Relaxed structures from a DFT study of HI adsorbed on Ru(0001), with a quarter layer of O in hcp hollows (2×2)

They can include metastable forms and reference structures, such as a clean host or a free molecule. Learned potentials proposed many of the starting structures, and made any amorphous part.

A slab (HIO4Ru64), relaxed in r2SCAN+rVV10 with the first 32 atoms held:
70
Lattice="10.788 0 0 -5.394 9.3427 0 0 0 24" pbc="T T F"
Ru 0 1.557 5
Ru 2.697 1.557 5
Ru 5.394 1.557 5
Ru 8.091 1.557 5
Ru -1.349 3.893 5
Ru 1.349 3.893 5
Ru 4.045 3.893 5
Ru 6.743 3.893 5
Ru -2.697 6.229 5
Ru 0 6.229 5
Ru 2.697 6.229 5
Ru 5.394 6.229 5
Ru -4.045 8.564 5
Ru -1.349 8.564 5
Ru 1.349 8.564 5
Ru 4.045 8.564 5
Ru 1.349 0.779 7.126
Ru 4.045 0.779 7.126
Ru 6.743 0.779 7.126
Ru 9.44 0.779 7.126
Ru 0 3.114 7.126
Ru 2.697 3.114 7.126
Ru 5.394 3.114 7.126
Ru 8.091 3.114 7.126
Ru -1.349 5.45 7.126
Ru 1.349 5.45 7.126
Ru 4.045 5.45 7.126
Ru 6.743 5.45 7.126
Ru -2.697 7.786 7.126
Ru 0 7.786 7.126
Ru 2.697 7.786 7.126
Ru 5.394 7.786 7.126
Ru 0.008 1.554 9.214
Ru 5.402 1.553 9.214
Ru -2.69 6.224 9.215
Ru 2.704 6.224 9.214
Ru 2.702 1.528 9.272
Ru 8.095 1.527 9.269
Ru -1.319 3.902 9.274
Ru 1.321 3.909 9.269
Ru 4.074 3.903 9.272
Ru 6.719 3.907 9.268
Ru 0.007 6.198 9.274
Ru 5.4 6.2 9.274
Ru -4.017 8.574 9.274
Ru -1.373 8.578 9.268
Ru 1.376 8.576 9.269
Ru 4.021 8.579 9.268
Ru 2.705 3.11 11.31
Ru 8.091 3.114 11.265
Ru 0 7.786 11.265
Ru 5.393 7.786 11.266
Ru 1.427 0.718 11.358
Ru 3.979 0.724 11.352
Ru 6.825 0.731 11.365
Ru 9.359 0.734 11.359
Ru -0.012 3.2 11.359
Ru 5.408 3.199 11.352
Ru -1.266 5.402 11.363
Ru 1.269 5.418 11.359
Ru 4.138 5.412 11.358
Ru 6.667 5.405 11.363
Ru -2.695 7.874 11.363
Ru 2.696 7.878 11.359
O -0.003 1.546 12.489
O 5.399 1.554 12.513
O -2.692 6.225 12.494
O 2.705 6.237 12.488
I 2.679 3.123 14.029
H 4.08 2.314 14.307

A slab (HIO4Ru64), relaxed in r2SCAN+rVV10 with the first 32 atoms held:
70
Lattice="10.788 0 0 -5.394 9.3427 0 0 0 24" pbc="T T F"
Ru 0 1.557 5
Ru 2.697 1.557 5
Ru 5.394 1.557 5
Ru 8.091 1.557 5
Ru -1.349 3.893 5
Ru 1.349 3.893 5
Ru 4.045 3.893 5
Ru 6.743 3.893 5
Ru -2.697 6.229 5
Ru 0 6.229 5
Ru 2.697 6.229 5
Ru 5.394 6.229 5
Ru -4.045 8.564 5
Ru -1.349 8.564 5
Ru 1.349 8.564 5
Ru 4.045 8.564 5
Ru 1.349 0.779 7.126
Ru 4.045 0.779 7.126
Ru 6.743 0.779 7.126
Ru 9.44 0.779 7.126
Ru 0 3.114 7.126
Ru 2.697 3.114 7.126
Ru 5.394 3.114 7.126
Ru 8.091 3.114 7.126
Ru -1.349 5.45 7.126
Ru 1.349 5.45 7.126
Ru 4.045 5.45 7.126
Ru 6.743 5.45 7.126
Ru -2.697 7.786 7.126
Ru 0 7.786 7.126
Ru 2.697 7.786 7.126
Ru 5.394 7.786 7.126
Ru 8.095 1.529 9.247
Ru 0.01 1.553 9.225
Ru 5.396 1.553 9.222
Ru -2.691 6.239 9.225
Ru 2.704 6.223 9.21
Ru 2.7 1.528 9.276
Ru -1.323 3.908 9.254
Ru 1.328 3.909 9.28
Ru 4.064 3.905 9.282
Ru 6.719 3.912 9.259
Ru 0.01 6.199 9.256
Ru 5.398 6.198 9.271
Ru -4.026 8.581 9.267
Ru -1.363 8.585 9.259
Ru 1.376 8.568 9.252
Ru 4.024 8.57 9.252
Ru 8.096 3.12 11.248
Ru 6.852 0.723 11.327
Ru 9.342 0.725 11.329
Ru 5.414 3.223 11.346
Ru -1.276 5.417 11.349
Ru -2.693 7.84 11.332
Ru 0.004 7.777 11.253
Ru 5.392 7.784 11.259
Ru 2.702 7.871 11.347
Ru 1.394 0.719 11.417
Ru 4.014 0.73 11.413
Ru 2.717 3.099 11.356
Ru -0.044 3.207 11.369
Ru 4.128 5.412 11.365
Ru 6.666 5.411 11.36
Ru 1.281 5.451 11.388
H 1.395 3.913 12.366
O -0.138 1.559 12.483
O 5.551 1.591 12.468
O -2.694 6.223 12.502
O 2.735 6.274 12.518
I 2.745 1.54 13.672

A slab (HIO4Ru64), relaxed in rev-vdW-DF2 with the first 32 atoms held:
70
Lattice="10.8452 0 0 -5.4226 9.3922 0 0 0 24.1272" pbc="T T F"
Ru 0 1.565 5.027
Ru 2.711 1.565 5.027
Ru 5.423 1.565 5.027
Ru 8.134 1.565 5.027
Ru -1.356 3.914 5.027
Ru 1.356 3.914 5.027
Ru 4.066 3.914 5.027
Ru 6.779 3.914 5.027
Ru -2.711 6.262 5.027
Ru 0 6.262 5.027
Ru 2.711 6.262 5.027
Ru 5.423 6.262 5.027
Ru -4.066 8.609 5.027
Ru -1.356 8.609 5.027
Ru 1.356 8.609 5.027
Ru 4.066 8.609 5.027
Ru 1.356 0.783 7.164
Ru 4.066 0.783 7.164
Ru 6.779 0.783 7.164
Ru 9.49 0.783 7.164
Ru 0 3.131 7.164
Ru 2.711 3.131 7.164
Ru 5.423 3.131 7.164
Ru 8.134 3.131 7.164
Ru -1.356 5.479 7.164
Ru 1.356 5.479 7.164
Ru 4.066 5.479 7.164
Ru 6.779 5.479 7.164
Ru -2.711 7.827 7.164
Ru 0 7.827 7.164
Ru 2.711 7.827 7.164
Ru 5.423 7.827 7.164
Ru 2.716 1.538 9.319
Ru 8.137 1.538 9.316
Ru 0.007 1.562 9.265
Ru 5.43 1.561 9.265
Ru -1.328 3.922 9.32
Ru 1.33 3.929 9.317
Ru 4.093 3.924 9.319
Ru 6.756 3.927 9.315
Ru 0.006 6.234 9.32
Ru 5.427 6.235 9.32
Ru -2.704 6.258 9.266
Ru 2.717 6.257 9.265
Ru -4.041 8.619 9.321
Ru -1.378 8.623 9.315
Ru 1.381 8.621 9.316
Ru 4.044 8.623 9.314
Ru 8.133 3.13 11.327
Ru 0 7.828 11.327
Ru 5.421 7.828 11.327
Ru 1.432 0.723 11.417
Ru 4.003 0.73 11.411
Ru 6.859 0.737 11.425
Ru 9.41 0.74 11.419
Ru 2.718 3.127 11.37
Ru -0.014 3.214 11.418
Ru 5.436 3.213 11.411
Ru -1.274 5.432 11.422
Ru 1.277 5.449 11.418
Ru 4.158 5.443 11.416
Ru 6.704 5.436 11.422
Ru -2.711 7.913 11.422
Ru 2.709 7.917 11.419
O -0.003 1.555 12.556
O 5.426 1.564 12.579
O -2.706 6.259 12.56
O 2.72 6.269 12.556
I 2.68 3.149 14.097
H 4.092 2.334 14.382

A slab (HIO4Ru64), relaxed in vdW-DF2 with the first 32 atoms held:
70
Lattice="11.1785 0 0 -5.5893 9.6809 0 0 0 24.8688" pbc="T T F"
Ru 0 1.613 5.181
Ru 2.795 1.613 5.181
Ru 5.589 1.613 5.181
Ru 8.384 1.613 5.181
Ru -1.398 4.034 5.181
Ru 1.398 4.034 5.181
Ru 4.191 4.034 5.181
Ru 6.987 4.034 5.181
Ru -2.795 6.455 5.181
Ru 0 6.455 5.181
Ru 2.795 6.455 5.181
Ru 5.589 6.455 5.181
Ru -4.191 8.874 5.181
Ru -1.398 8.874 5.181
Ru 1.398 8.874 5.181
Ru 4.191 8.874 5.181
Ru 1.398 0.807 7.384
Ru 4.191 0.807 7.384
Ru 6.987 0.807 7.384
Ru 9.782 0.807 7.384
Ru 0 3.227 7.384
Ru 2.795 3.227 7.384
Ru 5.589 3.227 7.384
Ru 8.384 3.227 7.384
Ru -1.398 5.647 7.384
Ru 1.398 5.647 7.384
Ru 4.191 5.647 7.384
Ru 6.987 5.647 7.384
Ru -2.795 8.068 7.384
Ru 0 8.068 7.384
Ru 2.795 8.068 7.384
Ru 5.589 8.068 7.384
Ru 0.006 1.61 9.541
Ru 5.596 1.61 9.541
Ru -2.788 6.45 9.541
Ru 2.801 6.45 9.541
Ru 2.798 1.584 9.614
Ru 8.387 1.579 9.606
Ru -1.365 4.046 9.609
Ru 1.37 4.05 9.61
Ru 4.22 4.046 9.614
Ru 6.958 4.05 9.602
Ru 0.006 6.42 9.608
Ru 5.594 6.421 9.609
Ru -4.161 8.887 9.609
Ru -1.426 8.891 9.602
Ru 1.428 8.889 9.606
Ru 4.163 8.891 9.603
Ru 2.798 3.224 11.723
Ru 8.383 3.227 11.666
Ru -0.001 8.068 11.666
Ru 5.587 8.069 11.667
Ru 1.489 0.737 11.771
Ru 4.113 0.743 11.764
Ru 7.082 0.752 11.782
Ru 9.688 0.756 11.775
Ru -0.013 3.327 11.771
Ru 5.605 3.327 11.764
Ru -1.302 5.592 11.777
Ru 1.304 5.61 11.77
Ru 4.298 5.604 11.771
Ru 6.9 5.597 11.776
Ru -2.794 8.167 11.776
Ru 2.792 8.174 11.775
O 0 1.605 12.898
O 5.591 1.613 12.918
O -2.789 6.451 12.905
O 2.802 6.458 12.897
I 2.783 3.232 14.685
H 4.205 2.424 14.909

A slab (HIO4Ru64), relaxed in RPBE with the first 32 atoms held:
70
Lattice="10.939 0 0 -5.4695 9.4735 0 0 0 24.336" pbc="T T F"
Ru 0 1.579 5.07
Ru 2.735 1.579 5.07
Ru 5.47 1.579 5.07
Ru 8.204 1.579 5.07
Ru -1.368 3.947 5.07
Ru 1.368 3.947 5.07
Ru 4.102 3.947 5.07
Ru 6.837 3.947 5.07
Ru -2.735 6.316 5.07
Ru 0 6.316 5.07
Ru 2.735 6.316 5.07
Ru 5.469 6.316 5.07
Ru -4.102 8.684 5.07
Ru -1.368 8.684 5.07
Ru 1.368 8.684 5.07
Ru 4.102 8.684 5.07
Ru 1.368 0.79 7.226
Ru 4.102 0.79 7.226
Ru 6.837 0.79 7.226
Ru 9.572 0.79 7.226
Ru 0 3.158 7.226
Ru 2.735 3.158 7.226
Ru 5.469 3.158 7.226
Ru 8.204 3.158 7.226
Ru -1.368 5.526 7.226
Ru 1.368 5.526 7.226
Ru 4.102 5.526 7.226
Ru 6.837 5.526 7.226
Ru -2.735 7.895 7.226
Ru 0 7.895 7.226
Ru 2.735 7.895 7.226
Ru 5.47 7.895 7.226
Ru 0.008 1.576 9.34
Ru 5.476 1.575 9.34
Ru -2.728 6.312 9.341
Ru 2.741 6.311 9.339
Ru 8.208 1.549 9.397
Ru 2.739 1.552 9.409
Ru -1.337 3.958 9.402
Ru 1.342 3.962 9.405
Ru 4.128 3.957 9.408
Ru 6.811 3.962 9.398
Ru 0.006 6.284 9.402
Ru 5.474 6.285 9.403
Ru -4.074 8.695 9.403
Ru -1.393 8.7 9.398
Ru 1.395 8.697 9.397
Ru 4.077 8.699 9.395
Ru 8.204 3.158 11.417
Ru 0 7.895 11.417
Ru 5.468 7.895 11.418
Ru 1.445 0.728 11.515
Ru 4.035 0.735 11.511
Ru 6.921 0.741 11.518
Ru 9.49 0.745 11.513
Ru -0.014 3.243 11.517
Ru 2.742 3.154 11.483
Ru 5.483 3.243 11.511
Ru -1.286 5.479 11.519
Ru 1.287 5.496 11.516
Ru 4.194 5.49 11.515
Ru 6.762 5.483 11.519
Ru -2.735 7.981 11.519
Ru 2.733 7.988 11.513
O -0.009 1.565 12.662
O 5.483 1.572 12.679
O -2.729 6.313 12.671
O 2.743 6.331 12.662
I 2.654 3.204 14.294
H 4.04 2.404 14.682

A slab (HIO4Ru64), relaxed in rev-vdW-DF2 with the first 32 atoms held:
70
Lattice="10.8452 0 0 -5.4226 9.3922 0 0 0 24.1272" pbc="T T F"
Ru 0 1.565 5.027
Ru 2.711 1.565 5.027
Ru 5.423 1.565 5.027
Ru 8.134 1.565 5.027
Ru -1.356 3.914 5.027
Ru 1.356 3.914 5.027
Ru 4.066 3.914 5.027
Ru 6.779 3.914 5.027
Ru -2.711 6.262 5.027
Ru 0 6.262 5.027
Ru 2.711 6.262 5.027
Ru 5.423 6.262 5.027
Ru -4.066 8.609 5.027
Ru -1.356 8.609 5.027
Ru 1.356 8.609 5.027
Ru 4.066 8.609 5.027
Ru 1.356 0.783 7.164
Ru 4.066 0.783 7.164
Ru 6.779 0.783 7.164
Ru 9.49 0.783 7.164
Ru 0 3.131 7.164
Ru 2.711 3.131 7.164
Ru 5.423 3.131 7.164
Ru 8.134 3.131 7.164
Ru -1.356 5.479 7.164
Ru 1.356 5.479 7.164
Ru 4.066 5.479 7.164
Ru 6.779 5.479 7.164
Ru -2.711 7.827 7.164
Ru 0 7.827 7.164
Ru 2.711 7.827 7.164
Ru 5.423 7.827 7.164
Ru 2.718 1.54 9.328
Ru 8.139 1.533 9.305
Ru 0.005 1.565 9.28
Ru 5.428 1.563 9.274
Ru -1.328 3.926 9.298
Ru 1.339 3.928 9.301
Ru 4.091 3.92 9.309
Ru 6.751 3.926 9.302
Ru 0.005 6.235 9.32
Ru 5.426 6.236 9.31
Ru -2.708 6.257 9.278
Ru 2.717 6.259 9.262
Ru -4.045 8.618 9.33
Ru -1.377 8.623 9.319
Ru 1.381 8.616 9.308
Ru 4.047 8.622 9.312
Ru 8.138 3.134 11.311
Ru 2.705 3.16 11.325
Ru 0.019 7.834 11.349
Ru 5.399 7.815 11.33
Ru 6.87 0.726 11.409
Ru 9.4 0.739 11.41
Ru 1.391 0.766 11.441
Ru 4.039 0.766 11.439
Ru -0.002 3.223 11.402
Ru 5.424 3.226 11.407
Ru -1.286 5.416 11.441
Ru 4.154 5.43 11.411
Ru 6.687 5.425 11.405
Ru -2.716 7.863 11.438
Ru 2.714 7.912 11.417
Ru 1.307 5.428 11.454
H 0.032 6.353 12.482
O -0.08 1.609 12.554
O 5.512 1.609 12.552
O -2.756 6.167 12.56
O 2.778 6.262 12.575
I 2.726 0 13.718

A slab (HIO4Ru64), relaxed in vdW-DF2 with the first 32 atoms held:
70
Lattice="11.1785 0 0 -5.5893 9.6809 0 0 0 24.8688" pbc="T T F"
Ru 0 1.613 5.181
Ru 2.795 1.613 5.181
Ru 5.589 1.613 5.181
Ru 8.384 1.613 5.181
Ru -1.398 4.034 5.181
Ru 1.398 4.034 5.181
Ru 4.191 4.034 5.181
Ru 6.987 4.034 5.181
Ru -2.795 6.455 5.181
Ru 0 6.455 5.181
Ru 2.795 6.455 5.181
Ru 5.589 6.455 5.181
Ru -4.191 8.874 5.181
Ru -1.398 8.874 5.181
Ru 1.398 8.874 5.181
Ru 4.191 8.874 5.181
Ru 1.398 0.807 7.384
Ru 4.191 0.807 7.384
Ru 6.987 0.807 7.384
Ru 9.782 0.807 7.384
Ru 0 3.227 7.384
Ru 2.795 3.227 7.384
Ru 5.589 3.227 7.384
Ru 8.384 3.227 7.384
Ru -1.398 5.647 7.384
Ru 1.398 5.647 7.384
Ru 4.191 5.647 7.384
Ru 6.987 5.647 7.384
Ru -2.795 8.068 7.384
Ru 0 8.068 7.384
Ru 2.795 8.068 7.384
Ru 5.589 8.068 7.384
Ru 2.8 6.451 9.539
Ru 0.009 1.611 9.564
Ru 2.802 1.585 9.615
Ru 5.591 1.608 9.557
Ru 8.389 1.577 9.592
Ru 4.222 4.045 9.598
Ru 6.955 4.049 9.589
Ru -1.366 4.05 9.585
Ru 1.376 4.054 9.588
Ru 0.007 6.421 9.608
Ru 5.591 6.422 9.599
Ru -2.791 6.454 9.563
Ru -4.166 8.886 9.617
Ru -1.423 8.891 9.606
Ru 1.429 8.884 9.597
Ru 4.166 8.89 9.599
Ru 8.389 3.232 11.648
Ru 2.786 3.26 11.661
Ru 0.021 8.078 11.691
Ru 5.565 8.056 11.665
Ru 7.093 0.74 11.764
Ru 1.449 0.783 11.791
Ru 4.15 0.78 11.788
Ru 9.677 0.756 11.764
Ru -0.001 3.335 11.755
Ru 5.591 3.336 11.762
Ru -1.315 5.571 11.799
Ru 1.338 5.586 11.816
Ru 4.294 5.589 11.768
Ru 6.88 5.584 11.76
Ru -2.802 8.12 11.787
Ru 2.801 8.167 11.772
H 0.038 6.577 12.818
O -0.077 1.656 12.892
O 5.676 1.651 12.891
O -2.842 6.362 12.898
O 2.867 6.454 12.921
I 2.813 0.001 14.219

A slab (HIO4Ru64), relaxed in RPBE with the first 32 atoms held:
70
Lattice="10.939 0 0 -5.4695 9.4735 0 0 0 24.336" pbc="T T F"
Ru 0 1.579 5.07
Ru 2.735 1.579 5.07
Ru 5.47 1.579 5.07
Ru 8.204 1.579 5.07
Ru -1.368 3.947 5.07
Ru 1.368 3.947 5.07
Ru 4.102 3.947 5.07
Ru 6.837 3.947 5.07
Ru -2.735 6.316 5.07
Ru 0 6.316 5.07
Ru 2.735 6.316 5.07
Ru 5.469 6.316 5.07
Ru -4.102 8.684 5.07
Ru -1.368 8.684 5.07
Ru 1.368 8.684 5.07
Ru 4.102 8.684 5.07
Ru 1.368 0.79 7.226
Ru 4.102 0.79 7.226
Ru 6.837 0.79 7.226
Ru 9.572 0.79 7.226
Ru 0 3.158 7.226
Ru 2.735 3.158 7.226
Ru 5.469 3.158 7.226
Ru 8.204 3.158 7.226
Ru -1.368 5.526 7.226
Ru 1.368 5.526 7.226
Ru 4.102 5.526 7.226
Ru 6.837 5.526 7.226
Ru -2.735 7.895 7.226
Ru 0 7.895 7.226
Ru 2.735 7.895 7.226
Ru 5.47 7.895 7.226
Ru 2.741 6.313 9.336
Ru 2.741 1.55 9.413
Ru 8.209 1.544 9.385
Ru 0.007 1.578 9.357
Ru 5.473 1.575 9.352
Ru -1.337 3.961 9.379
Ru 1.348 3.964 9.382
Ru 4.129 3.956 9.39
Ru 6.807 3.962 9.383
Ru -2.731 6.314 9.356
Ru 0.006 6.286 9.402
Ru 5.472 6.287 9.392
Ru -4.077 8.695 9.415
Ru -1.393 8.7 9.404
Ru 1.396 8.691 9.39
Ru 4.079 8.698 9.393
Ru 2.728 3.188 11.415
Ru 8.209 3.162 11.399
Ru 0.02 7.901 11.442
Ru 5.445 7.883 11.42
Ru 6.931 0.733 11.505
Ru 9.479 0.746 11.505
Ru 1.403 0.774 11.544
Ru 4.074 0.772 11.543
Ru -0.003 3.252 11.497
Ru 5.473 3.255 11.502
Ru -1.297 5.462 11.539
Ru 4.191 5.476 11.508
Ru 6.744 5.47 11.501
Ru -2.74 7.932 11.543
Ru 2.738 7.981 11.513
Ru 1.319 5.475 11.552
H 0.032 6.391 12.557
O -0.087 1.627 12.659
O 5.565 1.626 12.658
O -2.783 6.214 12.666
O 2.806 6.315 12.685
I 2.745 0.003 13.859
